Relaxed structures from a DFT study of NiAl (Pm-3m); in shear on (112) along [-1-11]

They can include metastable forms, forms that only their symmetry keeps from distorting, and reference structures, such as a clean host or a free molecule. Many lattices were held, and may come from another functional.

The crystal (NiAl), relaxed in r2SCAN with its shear strain held at 1.4% and its other strains free:
{"group": "C2/m", "cell": {"a": 4.023, "b": 4.033, "c": 2.885, "beta": 90.1}, "sites": [["Al", "2d", 0, 0.5, 0.5], ["Ni", "2a", 0, 0, 0]]}

The crystal (NiAl), relaxed in r2SCAN with its shear strain held at 3.5% and its other strains free:
{"group": "C2/m", "cell": {"a": 3.99, "b": 4.015, "c": 2.924, "beta": 90.2}, "sites": [["Al", "2d", 0, 0.5, 0.5], ["Ni", "2a", 0, 0, 0]]}

The crystal (NiAl), relaxed in r2SCAN with its shear strain held at 7% and its other strains free:
{"group": "C2/m", "cell": {"a": 3.938, "b": 3.984, "c": 2.989, "beta": 90.32}, "sites": [["Al", "2d", 0, 0.5, 0.5], ["Ni", "2a", 0, 0, 0]]}

The crystal (NiAl), relaxed in r2SCAN with its shear strain held at 10.5% and its other strains free:
{"group": "C2/m", "cell": {"a": 3.887, "b": 3.953, "c": 3.056, "beta": 90.38}, "sites": [["Al", "2d", 0, 0.5, 0.5], ["Ni", "2a", 0, 0, 0]]}

The crystal (NiAl), relaxed in r2SCAN with its shear strain held at 14% and its other strains free:
{"group": "C2/m", "cell": {"a": 3.838, "b": 3.922, "c": 3.124, "beta": 90.39}, "sites": [["Al", "2d", 0, 0.5, 0.5], ["Ni", "2a", 0, 0, 0]]}

The crystal (NiAl), relaxed in r2SCAN with its shear strain held at 17.5% and its other strains free:
{"group": "C2/m", "cell": {"a": 3.79, "b": 3.893, "c": 3.192, "beta": 90.39}, "sites": [["Al", "2d", 0, 0.5, 0.5], ["Ni", "2a", 0, 0, 0]]}

The crystal (NiAl), relaxed in r2SCAN with its shear strain held at 21% and its other strains free:
{"group": "C2/m", "cell": {"a": 3.742, "b": 3.869, "c": 3.26, "beta": 90.35}, "sites": [["Al", "2d", 0, 0.5, 0.5], ["Ni", "2a", 0, 0, 0]]}

The crystal (NiAl), relaxed in r2SCAN with its shear strain held at 24.5% and its other strains free:
{"group": "C2/m", "cell": {"a": 3.692, "b": 3.852, "c": 3.325, "beta": 90.3}, "sites": [["Al", "2d", 0, 0.5, 0.5], ["Ni", "2a", 0, 0, 0]]}

The crystal (NiAl), relaxed in r2SCAN with its shear strain held at 28% and its other strains free:
{"group": "C2/m", "cell": {"a": 3.641, "b": 3.839, "c": 3.39, "beta": 90.22}, "sites": [["Al", "2d", 0, 0.5, 0.5], ["Ni", "2a", 0, 0, 0]]}

The crystal (NiAl), relaxed in r2SCAN with its shear strain held at 31.5% and its other strains free:
{"group": "C2/m", "cell": {"a": 3.586, "b": 3.833, "c": 3.452, "beta": 90.13}, "sites": [["Al", "2d", 0, 0.5, 0.5], ["Ni", "2a", 0, 0, 0]]}

The crystal (NiAl), relaxed in r2SCAN with its shear strain held at 35% and its other strains free:
{"group": "Cmmm", "cell": {"a": 3.526, "b": 3.84, "c": 3.509}, "sites": [["Al", "2c", 0, 0.5, 0.5], ["Ni", "2a", 0, 0, 0]]}

The crystal (NiAl), relaxed in r2SCAN with its shear strain held at 42% and its other strains free:
{"group": "C2/m", "cell": {"a": 3.384, "b": 3.905, "c": 3.607, "beta": 90.23}, "sites": [["Al", "2d", 0, 0.5, 0.5], ["Ni", "2a", 0, 0, 0]]}

The crystal (NiAl), relaxed in r2SCAN with its shear strain held at 45.5% and its other strains free:
{"group": "C2/m", "cell": {"a": 3.308, "b": 3.953, "c": 3.652, "beta": 90.32}, "sites": [["Al", "2d", 0, 0.5, 0.5], ["Ni", "2a", 0, 0, 0]]}

The crystal (NiAl), relaxed in r2SCAN with its shear strain held at 49% and its other strains free:
{"group": "C2/m", "cell": {"a": 3.23, "b": 4.01, "c": 3.695, "beta": 90.43}, "sites": [["Al", "2d", 0, 0.5, 0.5], ["Ni", "2a", 0, 0, 0]]}

The crystal (NiAl), relaxed in r2SCAN with its shear strain held at 52.5% and its other strains free:
{"group": "C2/m", "cell": {"a": 3.15, "b": 4.074, "c": 3.737, "beta": 90.53}, "sites": [["Al", "2d", 0, 0.5, 0.5], ["Ni", "2a", 0, 0, 0]]}

The crystal (NiAl), relaxed in r2SCAN with its shear strain held at 38.5% and its other strains free:
{"group": "C2/m", "cell": {"a": 3.458, "b": 3.864, "c": 3.561, "beta": 90.1}, "sites": [["Al", "2d", 0, 0.5, 0.5], ["Ni", "2a", 0, 0, 0]]}

The crystal (NiAl), relaxed in PBEsol with its shear strain held at 1.4% and its other strains free:
{"group": "C2/m", "cell": {"a": 4.028, "b": 4.039, "c": 2.889, "beta": 90.1}, "sites": [["Al", "2d", 0, 0.5, 0.5], ["Ni", "2a", 0, 0, 0]]}

The crystal (NiAl), relaxed in PBEsol with its shear strain held at 3.5% and its other strains free:
{"group": "C2/m", "cell": {"a": 3.995, "b": 4.02, "c": 2.927, "beta": 90.21}, "sites": [["Al", "2d", 0, 0.5, 0.5], ["Ni", "2a", 0, 0, 0]]}

The crystal (NiAl), relaxed in PBEsol with its shear strain held at 7% and its other strains free:
{"group": "C2/m", "cell": {"a": 3.942, "b": 3.988, "c": 2.993, "beta": 90.32}, "sites": [["Al", "2d", 0, 0.5, 0.5], ["Ni", "2a", 0, 0, 0]]}

The crystal (NiAl), relaxed in PBEsol with its shear strain held at 10.5% and its other strains free:
{"group": "C2/m", "cell": {"a": 3.892, "b": 3.956, "c": 3.06, "beta": 90.38}, "sites": [["Al", "2d", 0, 0.5, 0.5], ["Ni", "2a", 0, 0, 0]]}

The crystal (NiAl), relaxed in PBEsol with its shear strain held at 14% and its other strains free:
{"group": "C2/m", "cell": {"a": 3.842, "b": 3.926, "c": 3.127, "beta": 90.4}, "sites": [["Al", "2d", 0, 0.5, 0.5], ["Ni", "2a", 0, 0, 0]]}

The crystal (NiAl), relaxed in PBEsol with its shear strain held at 17.5% and its other strains free:
{"group": "C2/m", "cell": {"a": 3.793, "b": 3.899, "c": 3.195, "beta": 90.39}, "sites": [["Al", "2d", 0, 0.5, 0.5], ["Ni", "2a", 0, 0, 0]]}

The crystal (NiAl), relaxed in PBEsol with its shear strain held at 21% and its other strains free:
{"group": "C2/m", "cell": {"a": 3.744, "b": 3.876, "c": 3.262, "beta": 90.36}, "sites": [["Al", "2d", 0, 0.5, 0.5], ["Ni", "2a", 0, 0, 0]]}

The crystal (NiAl), relaxed in PBEsol with its shear strain held at 24.5% and its other strains free:
{"group": "C2/m", "cell": {"a": 3.693, "b": 3.86, "c": 3.327, "beta": 90.31}, "sites": [["Al", "2d", 0, 0.5, 0.5], ["Ni", "2a", 0, 0, 0]]}

The crystal (NiAl), relaxed in PBEsol with its shear strain held at 28% and its other strains free:
{"group": "C2/m", "cell": {"a": 3.64, "b": 3.848, "c": 3.391, "beta": 90.23}, "sites": [["Al", "2d", 0, 0.5, 0.5], ["Ni", "2a", 0, 0, 0]]}

The crystal (NiAl), relaxed in PBEsol with its shear strain held at 31.5% and its other strains free:
{"group": "C2/m", "cell": {"a": 3.585, "b": 3.844, "c": 3.452, "beta": 90.13}, "sites": [["Al", "2d", 0, 0.5, 0.5], ["Ni", "2a", 0, 0, 0]]}

The crystal (NiAl), relaxed in PBEsol with its shear strain held at 35% and its other strains free:
{"group": "Cmmm", "cell": {"a": 3.524, "b": 3.853, "c": 3.509}, "sites": [["Al", "2c", 0, 0.5, 0.5], ["Ni", "2a", 0, 0, 0]]}

The crystal (NiAl), relaxed in PBEsol with its shear strain held at 42% and its other strains free:
{"group": "C2/m", "cell": {"a": 3.383, "b": 3.919, "c": 3.608, "beta": 90.23}, "sites": [["Al", "2d", 0, 0.5, 0.5], ["Ni", "2a", 0, 0, 0]]}

The crystal (NiAl), relaxed in PBEsol with its shear strain held at 45.5% and its other strains free:
{"group": "C2/m", "cell": {"a": 3.307, "b": 3.966, "c": 3.653, "beta": 90.35}, "sites": [["Al", "2d", 0, 0.5, 0.5], ["Ni", "2a", 0, 0, 0]]}

The crystal (NiAl), relaxed in PBEsol with its shear strain held at 38.5% and its other strains free:
{"group": "C2/m", "cell": {"a": 3.456, "b": 3.879, "c": 3.561, "beta": 90.11}, "sites": [["Al", "2d", 0, 0.5, 0.5], ["Ni", "2a", 0, 0, 0]]}

The crystal (NiAl), relaxed in RPBE with its shear strain held at 1.4% and its other strains free:
{"group": "C2/m", "cell": {"a": 4.101, "b": 4.111, "c": 2.941, "beta": 90.1}, "sites": [["Al", "2d", 0, 0.5, 0.5], ["Ni", "2a", 0, 0, 0]]}

The crystal (NiAl), relaxed in RPBE with its shear strain held at 3.5% and its other strains free:
{"group": "C2/m", "cell": {"a": 4.068, "b": 4.092, "c": 2.98, "beta": 90.2}, "sites": [["Al", "2d", 0, 0.5, 0.5], ["Ni", "2a", 0, 0, 0]]}

The crystal (NiAl), relaxed in RPBE with its shear strain held at 7% and its other strains free:
{"group": "C2/m", "cell": {"a": 4.014, "b": 4.059, "c": 3.047, "beta": 90.32}, "sites": [["Al", "2d", 0, 0.5, 0.5], ["Ni", "2a", 0, 0, 0]]}

The crystal (NiAl), relaxed in RPBE with its shear strain held at 10.5% and its other strains free:
{"group": "C2/m", "cell": {"a": 3.963, "b": 4.026, "c": 3.116, "beta": 90.37}, "sites": [["Al", "2d", 0, 0.5, 0.5], ["Ni", "2a", 0, 0, 0]]}

The crystal (NiAl), relaxed in RPBE with its shear strain held at 14% and its other strains free:
{"group": "C2/m", "cell": {"a": 3.913, "b": 3.996, "c": 3.185, "beta": 90.39}, "sites": [["Al", "2d", 0, 0.5, 0.5], ["Ni", "2a", 0, 0, 0]]}

The crystal (NiAl), relaxed in RPBE with its shear strain held at 17.5% and its other strains free:
{"group": "C2/m", "cell": {"a": 3.865, "b": 3.967, "c": 3.255, "beta": 90.38}, "sites": [["Al", "2d", 0, 0.5, 0.5], ["Ni", "2a", 0, 0, 0]]}

The crystal (NiAl), relaxed in RPBE with its shear strain held at 21% and its other strains free:
{"group": "C2/m", "cell": {"a": 3.814, "b": 3.944, "c": 3.323, "beta": 90.36}, "sites": [["Al", "2d", 0, 0.5, 0.5], ["Ni", "2a", 0, 0, 0]]}

The crystal (NiAl), relaxed in RPBE with its shear strain held at 24.5% and its other strains free:
{"group": "C2/m", "cell": {"a": 3.763, "b": 3.927, "c": 3.389, "beta": 90.31}, "sites": [["Al", "2d", 0, 0.5, 0.5], ["Ni", "2a", 0, 0, 0]]}

The crystal (NiAl), relaxed in RPBE with its shear strain held at 28% and its other strains free:
{"group": "C2/m", "cell": {"a": 3.71, "b": 3.915, "c": 3.455, "beta": 90.23}, "sites": [["Al", "2d", 0, 0.5, 0.5], ["Ni", "2a", 0, 0, 0]]}

The crystal (NiAl), relaxed in RPBE with its shear strain held at 31.5% and its other strains free:
{"group": "C2/m", "cell": {"a": 3.654, "b": 3.911, "c": 3.518, "beta": 90.13}, "sites": [["Al", "2d", 0, 0.5, 0.5], ["Ni", "2a", 0, 0, 0]]}

The crystal (NiAl), relaxed in RPBE with its shear strain held at 35% and its other strains free:
{"group": "Cmmm", "cell": {"a": 3.593, "b": 3.919, "c": 3.576}, "sites": [["Al", "2c", 0, 0.5, 0.5], ["Ni", "2a", 0, 0, 0]]}

The crystal (NiAl), relaxed in RPBE with its shear strain held at 42% and its other strains free:
{"group": "C2/m", "cell": {"a": 3.449, "b": 3.986, "c": 3.677, "beta": 90.24}, "sites": [["Al", "2d", 0, 0.5, 0.5], ["Ni", "2a", 0, 0, 0]]}

The crystal (NiAl), relaxed in RPBE with its shear strain held at 45.5% and its other strains free:
{"group": "C2/m", "cell": {"a": 3.372, "b": 4.036, "c": 3.723, "beta": 90.34}, "sites": [["Al", "2d", 0, 0.5, 0.5], ["Ni", "2a", 0, 0, 0]]}

The crystal (NiAl), relaxed in RPBE with its shear strain held at 38.5% and its other strains free:
{"group": "C2/m", "cell": {"a": 3.524, "b": 3.946, "c": 3.629, "beta": 90.12}, "sites": [["Al", "2d", 0, 0.5, 0.5], ["Ni", "2a", 0, 0, 0]]}
